Relaxed structures: R-3m GeSb2Te4(0001) on F-43m ZnTe(111)B

4 cells of GeSb2Te4(0001) on 4 of ZnTe(111)B, with [11-20] along [10-1]; the film is strained by +1.0% and +1.0% in the plane and −1.1% along its normal. The learned potential PET-MAD placed the film on the substrate, for up to three pairs of terminations. DFT then relaxed up to 6 Å on each side of the interface, with the rest of the substrate held and the rest of the film rigid, and the same atoms of each slab alone.

The strained slab of R-3m GeSb2Te4(0001) alone (8 Ge, 16 Sb and 32 Te atoms), relaxed in r2SCAN+rVV10:
56
Lattice="8.606 0 0 -4.303 7.453 0 0 0 38.4" pbc="T T F"
Te 2.187 1.226 7.064
Te 6.49 1.226 7.064
Te 0.036 4.952 7.064
Te 4.339 4.952 7.064
Sb -0.002 2.491 8.745
Sb 4.301 2.491 8.745
Sb -2.153 6.217 8.745
Sb 2.15 6.217 8.745
Te -2.115 3.709 10.727
Te 2.188 3.709 10.728
Te -4.267 7.436 10.727
Te 0.036 7.436 10.728
Ge 2.164 1.238 12.397
Ge 6.468 1.238 12.397
Ge 0.013 4.965 12.397
Ge 4.316 4.965 12.397
Te 0.013 2.48 14.071
Te 4.316 2.48 14.071
Te -2.138 6.206 14.071
Te 2.165 6.206 14.071
Sb -2.139 3.723 16.061
Sb 2.164 3.723 16.061
Sb -4.29 7.449 16.061
Sb 0.013 7.449 16.061
Te 2.165 1.237 17.742
Te 6.468 1.237 17.742
Te 0.013 4.964 17.742
Te 4.316 4.964 17.742
Te 0.013 2.479 20.654
Te 4.316 2.479 20.654
Te -2.138 6.206 20.654
Te 2.165 6.206 20.654
Sb -2.139 3.722 22.335
Sb 2.164 3.722 22.335
Sb -4.29 7.449 22.335
Sb 0.013 7.449 22.335
Te 2.165 1.237 24.325
Te 6.468 1.237 24.325
Te 0.013 4.964 24.325
Te 4.316 4.964 24.325
Ge 0.013 2.481 26
Ge 4.316 2.481 26
Ge -2.138 6.207 26
Ge 2.165 6.207 26
Te -2.137 3.724 27.641
Te 2.166 3.724 27.641
Te -4.288 7.451 27.641
Te 0.015 7.451 27.641
Sb 2.17 1.24 29.633
Sb 6.473 1.24 29.633
Sb 0.019 4.966 29.633
Sb 4.322 4.966 29.633
Te 0.016 2.48 31.313
Te 4.319 2.48 31.313
Te -2.136 6.206 31.313
Te 2.167 6.206 31.313

The interface (8 Ge, 16 Sb, 60 Te and 28 Zn atoms), relaxed in r2SCAN+rVV10:
112
Lattice="8.606 0 0 -4.303 7.453 0 0 0 67.2" pbc="T T F"
Te 6.228 3.832 7.358
Zn 6.445 3.729 9.748
Zn 2.162 3.821 10.991
Zn 0.097 7.396 10.985
Zn 4.229 7.4 10.995
Te 2.164 1.238 11.212
Te 6.462 1.397 11.223
Te -0.132 4.882 11.216
Te 4.439 4.893 11.255
Zn 2.154 1.243 13.943
Zn 6.456 1.25 13.917
Zn -0.005 4.965 13.912
Zn 4.31 4.966 13.929
Te 0 2.484 14.765
Te 4.303 2.484 14.765
Te -2.151 6.211 14.765
Te 2.152 6.211 14.765
Zn 0 2.484 17.4
Zn 4.303 2.484 17.4
Zn -2.151 6.211 17.4
Zn 2.152 6.211 17.4
Te 0 0 18.278
Te 4.303 0 18.278
Te -2.151 3.726 18.278
Te 2.151 3.726 18.278
Zn 0 0 20.913
Zn 4.303 0 20.913
Zn -2.151 3.726 20.913
Zn 2.151 3.726 20.913
Te 2.152 1.242 21.791
Te 6.455 1.242 21.791
Te 0 4.969 21.791
Te 4.303 4.969 21.791
Zn 2.152 1.242 24.427
Zn 6.455 1.242 24.427
Zn 0 4.969 24.427
Zn 4.303 4.969 24.427
Te 0 2.484 25.305
Te 4.303 2.484 25.305
Te -2.151 6.211 25.305
Te 2.152 6.211 25.305
Zn -0.003 2.461 27.942
Zn 4.3 2.487 27.936
Zn -2.175 6.225 27.942
Zn 2.17 6.227 27.943
Te 0 0.001 28.801
Te -2.137 3.737 28.814
Te 2.134 3.738 28.814
Te -0.001 7.436 28.816
Zn 0.001 0.002 31.427
Zn 4.3 0.582 31.368
Zn 2.655 3.44 31.365
Zn 5.952 3.44 31.365
Te 2.096 1.216 32.517
Te 6.511 1.212 32.51
Te 4.304 5.034 32.516
Te 0.013 2.527 35.629
Te 4.315 2.493 35.642
Te -2.113 6.205 35.622
Te 2.135 6.202 35.631
Sb 4.281 0.028 37.316
Sb 8.581 0.032 37.314
Sb -2.17 3.759 37.314
Sb 2.131 3.756 37.324
Te 2.15 1.243 39.297
Te 6.476 1.246 39.293
Te 0.01 4.979 39.312
Te 4.315 4.994 39.298
Ge -0.01 2.506 40.972
Ge 4.293 2.506 40.972
Ge -2.161 6.233 40.972
Ge 2.142 6.233 40.972
Te -0.009 0.021 42.647
Te 4.294 0.021 42.647
Te -2.161 3.748 42.647
Te 2.142 3.748 42.647
Sb 2.142 1.264 44.637
Sb 6.445 1.264 44.637
Sb -0.01 4.99 44.637
Sb 4.293 4.99 44.637
Te -0.009 2.506 46.317
Te 4.294 2.506 46.317
Te -2.161 6.232 46.317
Te 2.142 6.232 46.317
Te -0.009 0.021 49.229
Te 4.294 0.021 49.229
Te -2.161 3.748 49.229
Te 2.142 3.748 49.229
Sb 2.142 1.264 50.91
Sb 6.445 1.264 50.91
Sb -0.01 4.99 50.91
Sb 4.293 4.99 50.91
Te -0.009 2.505 52.9
Te 4.294 2.505 52.9
Te -2.161 6.232 52.9
Te 2.142 6.232 52.9
Ge -0.01 0.022 54.575
Ge 4.293 0.022 54.575
Ge -2.161 3.748 54.575
Ge 2.142 3.748 54.575
Te 2.144 1.266 56.216
Te 6.447 1.266 56.216
Te -0.008 4.992 56.216
Te 4.295 4.992 56.216
Sb -0.004 2.508 58.208
Sb 4.299 2.508 58.208
Sb -2.155 6.235 58.208
Sb 2.148 6.235 58.208
Te -0.007 0.021 59.888
Te 4.296 0.021 59.888
Te -2.159 3.748 59.888
Te 2.144 3.748 59.888
